Relaxed structures: P4/mmm TiAl(101) on P42/mnm Bi2MgO6(100)

7 cells of TiAl(101) on 2 of Bi2MgO6(100), with [10-1] along [010]; the film is strained by −0.6% and −2.2% in the plane and +0.6% along its normal. The learned potential PET-MAD placed the film on the substrate, for up to three pairs of terminations. DFT then relaxed up to 6 Å on each side of the interface, with the rest of the substrate held and the rest of the film rigid, and the same atoms of each slab alone.

The interface (35 Al, 40 Bi, 20 Mg, 120 O and 35 Ti atoms), relaxed in r2SCAN+rVV10:
250
Lattice="4.826 0 0 0 19.5272 0 0 0 50.4" pbc="T T F"
O 3.228 0.003 7.405
O 3.101 3.218 7.434
O 3.107 6.549 7.435
O 3.228 9.766 7.405
O 3.101 12.982 7.434
O 3.107 16.313 7.435
Bi 2.489 1.655 8.485
Mg 2.482 4.885 8.468
Bi 2.491 8.113 8.485
Bi 2.489 11.419 8.485
Mg 2.482 14.648 8.468
Bi 2.491 17.876 8.485
O 1.325 0 9.259
O 1.348 3.26 9.338
O 1.346 6.506 9.335
O 1.325 9.763 9.259
O 1.348 13.024 9.338
O 1.346 16.27 9.335
O 3.851 1.59 10.025
O 3.821 4.882 9.983
O 3.849 8.175 10.028
O 3.851 11.354 10.025
O 3.821 14.645 9.983
O 3.849 17.939 10.028
Mg 0.003 0 10.919
Bi 4.823 3.255 10.92
Bi 4.823 6.511 10.918
Mg 0.003 9.764 10.919
Bi 4.823 13.018 10.92
Bi 4.823 16.275 10.918
O 0.953 1.609 11.81
O 0.952 8.155 11.812
O 0.953 11.372 11.81
O 0.952 17.919 11.812
O 0.958 4.883 11.856
O 0.958 14.647 11.856
O 3.371 0 12.388
O 3.345 3.265 12.398
O 3.345 6.498 12.399
O 3.371 9.764 12.388
O 3.345 13.028 12.398
O 3.345 16.261 12.399
Bi 2.413 1.628 13.33
Mg 2.413 4.882 13.33
Bi 2.413 8.135 13.33
Bi 2.413 11.392 13.33
Mg 2.413 14.645 13.33
Bi 2.413 17.899 13.33
O 1.458 0 14.284
O 1.486 3.273 14.257
O 1.486 6.491 14.257
O 1.458 9.764 14.284
O 1.486 13.036 14.257
O 1.486 16.255 14.257
O 3.899 1.609 14.816
O 3.871 4.882 14.788
O 3.899 8.155 14.816
O 3.899 11.373 14.816
O 3.871 14.645 14.788
O 3.899 17.918 14.816
Mg 0 0 15.743
Bi 0 3.253 15.743
Bi 0 6.51 15.743
Mg 0 9.764 15.743
Bi 0 13.017 15.743
Bi 0 16.274 15.743
O 0.927 1.609 16.669
O 0.955 4.882 16.697
O 0.927 8.155 16.669
O 0.927 11.373 16.669
O 0.955 14.645 16.697
O 0.927 17.918 16.669
O 3.368 0 17.201
O 3.34 3.273 17.229
O 3.34 6.491 17.229
O 3.368 9.764 17.201
O 3.34 13.036 17.229
O 3.34 16.255 17.229
Bi 2.413 1.628 18.156
Mg 2.413 4.882 18.156
Bi 2.413 8.135 18.156
Bi 2.413 11.392 18.156
Mg 2.413 14.645 18.156
Bi 2.413 17.899 18.156
O 1.458 0 19.11
O 1.486 3.273 19.082
O 1.486 6.491 19.082
O 1.458 9.764 19.11
O 1.486 13.036 19.082
O 1.486 16.255 19.082
O 3.899 1.609 19.642
O 3.871 4.882 19.614
O 3.899 8.155 19.642
O 3.899 11.373 19.642
O 3.871 14.645 19.614
O 3.899 17.918 19.642
Mg 0 0 20.569
Bi 0 3.253 20.569
Bi 0 6.51 20.569
Mg 0 9.764 20.569
Bi 0 13.017 20.569
Bi 0 16.274 20.569
O 0.927 1.609 21.495
O 0.955 4.882 21.523
O 0.927 8.155 21.495
O 0.927 11.373 21.495
O 0.955 14.645 21.523
O 0.927 17.918 21.495
O 3.368 0 22.027
O 3.368 9.764 22.027
O 3.34 3.273 22.055
O 3.34 6.491 22.055
O 3.34 13.036 22.055
O 3.34 16.255 22.055
Bi 2.413 1.628 22.982
Mg 2.413 4.882 22.982
Bi 2.413 8.135 22.982
Bi 2.413 11.392 22.982
Mg 2.413 14.645 22.982
Bi 2.413 17.899 22.982
O 1.458 0 23.936
O 1.486 3.273 23.909
O 1.486 6.491 23.909
O 1.458 9.764 23.936
O 1.486 13.036 23.909
O 1.486 16.255 23.909
O 3.871 4.882 24.44
O 3.871 14.645 24.44
O 3.899 1.609 24.468
O 3.899 8.155 24.468
O 3.899 11.373 24.468
O 3.899 17.918 24.468
Mg 0 0 25.395
Bi 0 3.253 25.395
Bi 0 6.51 25.395
Mg 0 9.764 25.395
Bi 0 13.017 25.395
Bi 0 16.274 25.395
O 1.004 4.897 26.329
O 1.035 8.141 26.261
O 1.011 14.672 26.318
O 1.011 17.91 26.282
O 0.848 1.613 26.357
O 0.854 11.382 26.353
O 3.422 3.387 26.94
O 3.432 13.171 26.933
O 3.468 6.452 27.011
O 3.467 16.219 27.014
O 3.69 9.586 27.212
O 3.657 19.374 27.194
Bi 2.394 1.751 27.836
Bi 2.409 8.043 27.801
Bi 2.413 11.519 27.825
Bi 2.403 17.803 27.802
Mg 2.451 4.887 27.876
Mg 2.44 14.657 27.853
O 1.427 6.437 28.72
O 1.433 16.2 28.739
O 1.481 3.412 28.939
O 1.48 13.195 28.878
O 1.566 9.514 28.97
O 1.568 19.305 28.952
Mg 4.523 19.484 29.04
Mg 4.521 9.724 29.08
O 3.753 17.783 29.545
O 3.917 1.661 29.642
O 3.754 8.011 29.574
O 3.826 4.91 29.675
O 3.947 11.443 29.707
O 3.85 14.663 29.778
Bi 0.134 6.555 30.331
Bi 0.092 3.241 30.436
Bi 0.136 16.35 30.354
Bi 0.189 13.001 30.451
O 1.847 1.942 32.813
O 1.844 4.735 32.833
O 1.866 7.526 32.81
O 1.889 10.422 32.803
O 1.902 15.774 32.833
O 1.86 18.608 32.805
Ti 2.733 0.511 33.703
Ti 2.756 8.965 33.672
Ti 2.742 3.331 33.789
Ti 2.752 6.135 33.789
Ti 2.774 17.22 33.756
Al 0.335 1.915 33.914
Al 0.335 4.734 33.928
Al 0.347 7.547 33.907
Al 0.352 10.348 33.862
Ti 2.766 11.708 33.914
Ti 2.774 14.467 33.921
Al 0.364 15.828 33.912
Al 0.343 18.638 33.886
Al 0.316 13.089 33.954
Ti 1.216 0.525 36.206
Al 3.619 1.92 36.173
Ti 1.197 3.323 36.214
Al 3.614 4.726 36.189
Ti 1.198 6.129 36.216
Al 3.623 7.525 36.168
Ti 1.228 8.918 36.201
Al 3.623 10.292 36.175
Ti 1.177 11.697 36.237
Al 3.608 13.086 36.233
Ti 1.179 14.473 36.244
Al 3.616 15.88 36.194
Ti 1.21 17.266 36.212
Al 3.624 18.664 36.162
Ti 4.448 0.535 38.52
Al 2.035 1.93 38.52
Ti 4.448 3.325 38.52
Al 2.035 4.72 38.52
Ti 4.448 6.115 38.52
Al 2.035 7.51 38.52
Ti 4.448 8.904 38.52
Al 2.035 10.299 38.52
Ti 4.448 11.694 38.52
Al 2.035 13.089 38.52
Ti 4.448 14.483 38.52
Al 2.035 15.878 38.52
Ti 4.448 17.273 38.52
Al 2.035 18.668 38.52
Ti 2.865 0.534 40.818
Al 0.453 1.93 40.846
Ti 2.865 3.323 40.818
Al 0.453 4.72 40.846
Ti 2.865 6.113 40.818
Al 0.453 7.509 40.846
Ti 2.865 8.902 40.818
Al 0.453 10.299 40.846
Ti 2.865 11.692 40.818
Al 0.453 13.089 40.846
Ti 2.865 14.482 40.818
Al 0.453 15.878 40.846
Ti 2.865 17.271 40.818
Al 0.453 18.668 40.846
Ti 1.278 0.532 43.111
Ti 1.278 3.321 43.111
Ti 1.278 6.111 43.111
Ti 1.278 8.9 43.111
Ti 1.278 11.69 43.111
Ti 1.278 14.48 43.111
Ti 1.278 17.269 43.111
Al 3.707 1.925 43.247
Al 3.707 4.714 43.247
Al 3.707 7.504 43.247
Al 3.707 10.294 43.247
Al 3.707 13.083 43.247
Al 3.707 15.873 43.247
Al 3.707 18.662 43.247

The strained slab of P4/mmm TiAl(101) alone (35 Al and 35 Ti atoms), relaxed in r2SCAN+rVV10:
70
Lattice="4.826 0 0 0 19.5272 0 0 0 23.04" pbc="T T F"
Al 0.347 1.925 6.814
Al 0.347 4.715 6.814
Al 0.347 7.504 6.814
Al 0.347 10.294 6.814
Al 0.347 13.083 6.814
Al 0.347 15.873 6.814
Al 0.347 18.663 6.814
Ti 2.77 0.53 6.949
Ti 2.77 3.32 6.949
Ti 2.77 6.11 6.949
Ti 2.77 8.899 6.949
Ti 2.77 11.689 6.949
Ti 2.77 14.478 6.949
Ti 2.77 17.268 6.949
Ti 1.196 0.531 9.206
Al 3.618 1.926 9.196
Ti 1.196 3.321 9.206
Al 3.618 4.715 9.196
Ti 1.196 6.111 9.206
Al 3.618 7.505 9.196
Ti 1.196 8.9 9.206
Al 3.618 10.295 9.196
Ti 1.196 11.69 9.206
Al 3.618 13.084 9.196
Ti 1.196 14.479 9.206
Al 3.618 15.874 9.196
Ti 1.196 17.269 9.206
Al 3.618 18.663 9.196
Ti 4.458 0.532 11.518
Al 2.045 1.927 11.518
Ti 4.458 3.321 11.518
Al 2.045 4.716 11.518
Ti 4.458 6.111 11.518
Al 2.045 7.506 11.518
Ti 4.458 8.9 11.518
Al 2.045 10.295 11.518
Ti 4.458 11.69 11.518
Al 2.045 13.085 11.518
Ti 4.458 14.48 11.518
Al 2.045 15.874 11.518
Ti 4.458 17.269 11.518
Al 2.045 18.664 11.518
Ti 2.876 0.53 13.815
Al 0.463 1.926 13.843
Ti 2.876 3.319 13.815
Al 0.463 4.716 13.843
Ti 2.876 6.109 13.815
Al 0.463 7.506 13.843
Ti 2.876 8.899 13.815
Al 0.463 10.295 13.843
Ti 2.876 11.688 13.815
Al 0.463 13.085 13.843
Ti 2.876 14.478 13.815
Al 0.463 15.874 13.843
Ti 2.876 17.267 13.815
Al 0.463 18.664 13.843
Ti 1.289 0.528 16.109
Ti 1.289 3.317 16.109
Ti 1.289 6.107 16.109
Ti 1.289 8.897 16.109
Ti 1.289 11.686 16.109
Ti 1.289 14.476 16.109
Ti 1.289 17.265 16.109
Al 3.718 1.921 16.244
Al 3.718 4.711 16.244
Al 3.718 7.5 16.244
Al 3.718 10.29 16.244
Al 3.718 13.079 16.244
Al 3.718 15.869 16.244
Al 3.718 18.659 16.244

The interface (35 Al, 40 Bi, 20 Mg, 120 O and 35 Ti atoms), relaxed in r2SCAN+rVV10:
250
Lattice="4.826 0 0 0 19.5272 0 0 0 50.4" pbc="T T F"
O 0.417 8.367 7.183
O 0.417 18.13 7.183
O 4.295 9.166 7.544
O 4.295 18.929 7.544
O 2.982 6.194 7.746
O 2.982 15.957 7.746
Bi 2.434 7.954 8.606
Bi 2.434 17.717 8.606
Bi 2.457 1.627 8.728
Bi 2.457 11.391 8.728
Mg 2.328 4.993 9.137
Mg 2.328 14.757 9.137
O 1.436 3.274 9.52
O 1.436 13.038 9.52
O 1.54 -0.002 9.601
O 1.54 9.762 9.601
O 1.403 6.548 9.787
O 1.403 16.312 9.787
O 3.96 1.64 10.17
O 3.925 4.832 10.234
O 3.859 8.112 10.199
O 3.96 11.404 10.17
O 3.925 14.595 10.234
O 3.859 17.876 10.199
Mg 0.007 9.736 11.124
Mg 0.007 19.5 11.124
Bi 0.037 3.242 11.221
Bi 4.788 6.547 11.238
Bi 0.037 13.006 11.221
Bi 4.788 16.311 11.238
O 0.978 1.598 12.044
O 0.978 11.362 12.044
O 0.997 4.881 12.093
O 0.997 14.644 12.093
O 0.891 8.175 12.153
O 0.891 17.939 12.153
O 3.352 0.003 12.623
O 3.339 3.256 12.647
O 3.352 9.767 12.623
O 3.339 13.02 12.647
O 3.304 6.475 12.671
O 3.304 16.239 12.671
Bi 2.413 1.628 13.616
Mg 2.413 4.882 13.616
Bi 2.413 8.135 13.616
Bi 2.413 11.392 13.616
Mg 2.413 14.645 13.616
Bi 2.413 17.899 13.616
O 1.486 3.273 14.543
O 1.486 6.491 14.543
O 1.486 13.036 14.543
O 1.486 16.255 14.543
O 1.458 0 14.571
O 1.458 9.764 14.571
O 3.899 1.609 15.102
O 3.871 4.882 15.074
O 3.899 8.155 15.102
O 3.899 11.373 15.102
O 3.871 14.645 15.074
O 3.899 17.918 15.102
Mg 0 0 16.029
Bi 0 3.253 16.029
Bi 0 6.51 16.029
Mg 0 9.764 16.029
Bi 0 13.017 16.029
Bi 0 16.274 16.029
O 0.927 1.609 16.956
O 0.955 4.882 16.984
O 0.927 8.155 16.956
O 0.927 11.373 16.956
O 0.955 14.645 16.984
O 0.927 17.918 16.956
O 3.368 0 17.487
O 3.34 3.273 17.515
O 3.34 6.491 17.515
O 3.368 9.764 17.487
O 3.34 13.036 17.515
O 3.34 16.255 17.515
Bi 2.413 1.628 18.442
Mg 2.413 4.882 18.442
Bi 2.413 8.135 18.442
Bi 2.413 11.392 18.442
Mg 2.413 14.645 18.442
Bi 2.413 17.899 18.442
O 1.458 0 19.397
O 1.486 3.273 19.369
O 1.486 6.491 19.369
O 1.458 9.764 19.397
O 1.486 13.036 19.369
O 1.486 16.255 19.369
O 3.899 1.609 19.928
O 3.871 4.882 19.9
O 3.899 8.155 19.928
O 3.899 11.373 19.928
O 3.871 14.645 19.9
O 3.899 17.918 19.928
Mg 0 0 20.855
Bi 0 3.253 20.855
Bi 0 6.51 20.855
Mg 0 9.764 20.855
Bi 0 13.017 20.855
Bi 0 16.274 20.855
O 0.927 1.609 21.782
O 0.955 4.882 21.81
O 0.927 8.155 21.782
O 0.927 11.373 21.782
O 0.955 14.645 21.81
O 0.927 17.918 21.782
O 3.368 0 22.313
O 3.34 3.273 22.341
O 3.34 6.491 22.341
O 3.368 9.764 22.313
O 3.34 13.036 22.341
O 3.34 16.255 22.341
Bi 2.413 1.628 23.268
Mg 2.413 4.882 23.268
Bi 2.413 8.135 23.268
Bi 2.413 11.392 23.268
Mg 2.413 14.645 23.268
Bi 2.413 17.899 23.268
O 1.458 0 24.223
O 1.486 3.273 24.195
O 1.486 6.491 24.195
O 1.458 9.764 24.223
O 1.486 13.036 24.195
O 1.486 16.255 24.195
O 3.871 4.882 24.726
O 3.871 14.645 24.726
O 3.899 1.609 24.754
O 3.899 8.155 24.754
O 3.899 11.373 24.754
O 3.899 17.918 24.754
Mg 0 0 25.681
Bi 0 3.253 25.681
Bi 0 6.51 25.681
Mg 0 9.764 25.681
Bi 0 13.017 25.681
Bi 0 16.274 25.681
O 1.035 8.142 26.547
O 1.027 17.911 26.543
O 0.854 1.622 26.641
O 1.011 4.903 26.599
O 0.85 11.379 26.637
O 1.01 14.667 26.602
O 3.433 3.41 27.227
O 3.428 13.166 27.216
O 3.472 6.455 27.304
O 3.47 16.223 27.299
O 3.682 9.587 27.5
O 3.675 19.366 27.485
Bi 2.405 1.771 28.128
Mg 2.427 4.9 28.131
Bi 2.405 8.043 28.092
Bi 2.399 11.521 28.117
Mg 2.441 14.654 28.141
Bi 2.403 17.815 28.076
O 1.42 6.436 29.002
O 1.422 16.205 28.991
O 1.491 3.45 29.205
O 1.452 13.194 29.169
O 1.549 9.513 29.259
O 1.561 19.283 29.253
Mg 4.519 19.495 29.343
Mg 4.505 9.729 29.372
O 3.74 17.786 29.833
O 3.738 8.011 29.858
O 3.962 1.689 29.961
O 3.912 11.442 30.008
O 3.824 14.659 29.998
O 3.87 4.922 30.124
Bi 0.119 16.334 30.596
Bi 0.175 6.616 30.655
Bi 0.146 13.014 30.731
Bi 0.181 3.235 30.764
O 3.113 2.476 33.151
O 1.25 10.722 33.235
O 3.118 13.561 33.162
O 1.251 5.289 33.278
O 1.271 19.151 33.299
O 1.287 16.373 33.377
Ti 2.193 1.088 34.083
Ti 2.226 3.864 34.127
Ti 2.197 12.158 34.084
Ti 2.236 9.39 34.248
Al 4.553 10.736 34.235
Ti 2.237 14.927 34.172
Ti 2.326 17.783 34.197
Al 4.613 2.455 34.304
Al 4.557 5.275 34.272
Ti 2.266 6.617 34.301
Al 4.614 8.003 34.284
Al 4.618 13.557 34.318
Al 4.563 16.373 34.316
Al 4.558 19.176 34.258
Ti 3.875 1.03 36.542
Al 1.447 2.435 36.539
Ti 3.859 12.16 36.541
Al 1.45 13.566 36.548
Ti 3.873 3.844 36.553
Al 1.444 5.212 36.599
Ti 3.89 6.619 36.611
Al 1.446 8.011 36.58
Ti 3.879 9.395 36.594
Al 1.432 10.795 36.577
Ti 3.895 14.975 36.568
Al 1.46 16.362 36.598
Ti 3.906 17.773 36.593
Al 1.45 19.183 36.575
Ti 0.615 1.031 38.893
Al 3.028 2.425 38.893
Ti 0.615 3.82 38.893
Al 3.028 5.215 38.893
Ti 0.615 6.61 38.893
Al 3.028 8.005 38.893
Ti 0.615 9.399 38.893
Al 3.028 10.794 38.893
Ti 0.615 12.189 38.893
Al 3.028 13.584 38.893
Ti 0.615 14.979 38.893
Al 3.028 16.373 38.893
Ti 0.615 17.768 38.893
Al 3.028 19.163 38.893
Ti 2.198 1.029 41.19
Al 4.61 2.425 41.218
Ti 2.198 3.818 41.19
Al 4.61 5.215 41.218
Ti 2.198 6.608 41.19
Al 4.61 8.005 41.218
Ti 2.198 9.398 41.19
Al 4.61 10.794 41.218
Ti 2.198 12.187 41.19
Al 4.61 13.584 41.218
Ti 2.198 14.977 41.19
Al 4.61 16.373 41.218
Ti 2.198 17.766 41.19
Al 4.61 19.163 41.218
Ti 3.785 1.027 43.483
Ti 3.785 3.816 43.483
Ti 3.785 6.606 43.483
Ti 3.785 9.396 43.483
Ti 3.785 12.185 43.483
Ti 3.785 14.975 43.483
Ti 3.785 17.765 43.483
Al 1.356 2.42 43.619
Al 1.356 5.21 43.619
Al 1.356 7.999 43.619
Al 1.356 10.789 43.619
Al 1.356 13.578 43.619
Al 1.356 16.368 43.619
Al 1.356 19.158 43.619
